Relaxed surfaces of CuSnCl3 (R3c)

Miller indices refer to the conventional cell with roughly a = 6.8 Å, c = 19.3 Å. A slab's termination, or an adsorbate's site, needn't be the most stable one. Unless it was free, the lattice is the bulk crystal's, which may come from another functional.

A (01-12) slab (18 Cl, 6 Cu and 6 Sn atoms), relaxed in r2SCAN with the first 10 atoms held:
30
Lattice="7.011 0 0 0 7.4819 0 0 0 27.7096" pbc="T T F"
Cu 3.505 0.818 12.246
Cu 0 4.559 12.246
Cl 1.325 0.395 12.452
Cl 2.18 4.135 12.452
Cl 5.573 3.44 13.533
Cl 4.944 7.181 13.533
Sn 0 0.889 14.698
Sn 3.505 4.63 14.698
Cl 2.763 2.198 15.463
Cl 0.742 5.939 15.463
Cl 4.572 3.737 7.378
Cl 5.945 7.478 7.378
Cl 1.208 3.331 8.286
Cl 2.297 7.072 8.286
Cu 4.297 0.639 8.661
Cu 6.22 4.38 8.661
Sn 0.231 0.717 9.496
Sn 3.274 4.458 9.496
Cl 4.17 1.972 10.434
Cl 6.347 5.713 10.434
Cl 5.743 1.283 17.482
Cu 3.52 1.357 17.47
Cl 4.773 5.024 17.482
Cu 6.996 5.098 17.47
Cl 1.987 0.144 18.486
Cl 1.518 3.885 18.486
Sn 6.98 1.334 19.794
Sn 3.537 5.075 19.794
Cl 4.308 2.741 20.371
Cl 6.208 6.482 20.371

A (01-12) slab (18 Cl, 6 Cu and 6 Sn atoms), relaxed in r2SCAN with the first 12 atoms held:
30
Lattice="7.011 0 0 0 7.4819 0 0 0 29.5992" pbc="T T F"
Sn 0 1.345 12.246
Sn 3.505 5.086 12.246
Cl 4.248 2.654 13.011
Cl 6.269 6.395 13.011
Cu 3.505 1.73 14.901
Cu 0 5.471 14.901
Cl 1.325 1.307 15.106
Cl 2.18 5.048 15.106
Cl 4.944 0.611 16.187
Cl 5.573 4.352 16.187
Sn 0 1.801 17.353
Sn 3.505 5.542 17.353
Sn 6.814 0.571 7.441
Cl 1.954 1.833 7.911
Cl 0.715 5.92 8.259
Cu 3.29 1.135 9.561
Cl 5.521 1.063 9.678
Cl 4.585 4.767 9.864
Cu 6.748 4.819 10.125
Cl 2.1 0.172 11.204
Cl 1.37 3.816 11.172
Cl 2.832 3.093 17.978
Cl 0.608 6.818 18.091
Cu 6.286 5.862 19.545
Cl 5.831 1.883 20.209
Cu 3.838 3.103 20.158
Cl 4.295 5.367 20.251
Cl 0.821 4.963 21.079
Cl 2.394 1.832 21.404
Sn 0.222 2.818 22.174

A (10-11) slab (18 Cl, 6 Cu and 6 Sn atoms), relaxed in r2SCAN with the first 12 atoms held:
30
Lattice="7.011 0 0 -3.5055 6.6099 0 0 0 30.4114" pbc="T T F"
Cl 1.438 4.927 11.711
Cu 3.505 2.269 12.92
Cl 5.686 2.158 13.378
Cl -2.763 5.63 13.897
Sn 0 4.208 14.422
Cl 2.067 2.552 14.601
Cu 3.505 6.503 15.81
Cl 1.325 6.393 16.268
Cl -0.742 3.255 16.787
Sn 3.505 1.832 17.313
Cl 1.438 0.177 17.491
Cu 0 4.128 18.7
Cl 2.054 0.122 7.754
Cl 0.754 3.404 8.274
Cu 0.192 1.272 8.431
Sn 3.495 2.038 8.575
Cl 5.374 0.14 8.686
Cu -0.034 4.393 10.091
Cl -2.203 4.418 10.573
Cl 2.793 1.381 11.001
Sn 3.521 6.5 11.428
Cl 2.199 4.15 19.065
Cl 4.066 0.943 19.87
Sn 3.097 6.344 20.21
Cl -1.381 4.429 20.435
Cu 3.205 2.09 21.631
Cl 1.001 2.039 21.984
Cl 2.426 5.418 22.396
Sn -0.414 4.03 22.809
Cl 4.664 2.421 23.281
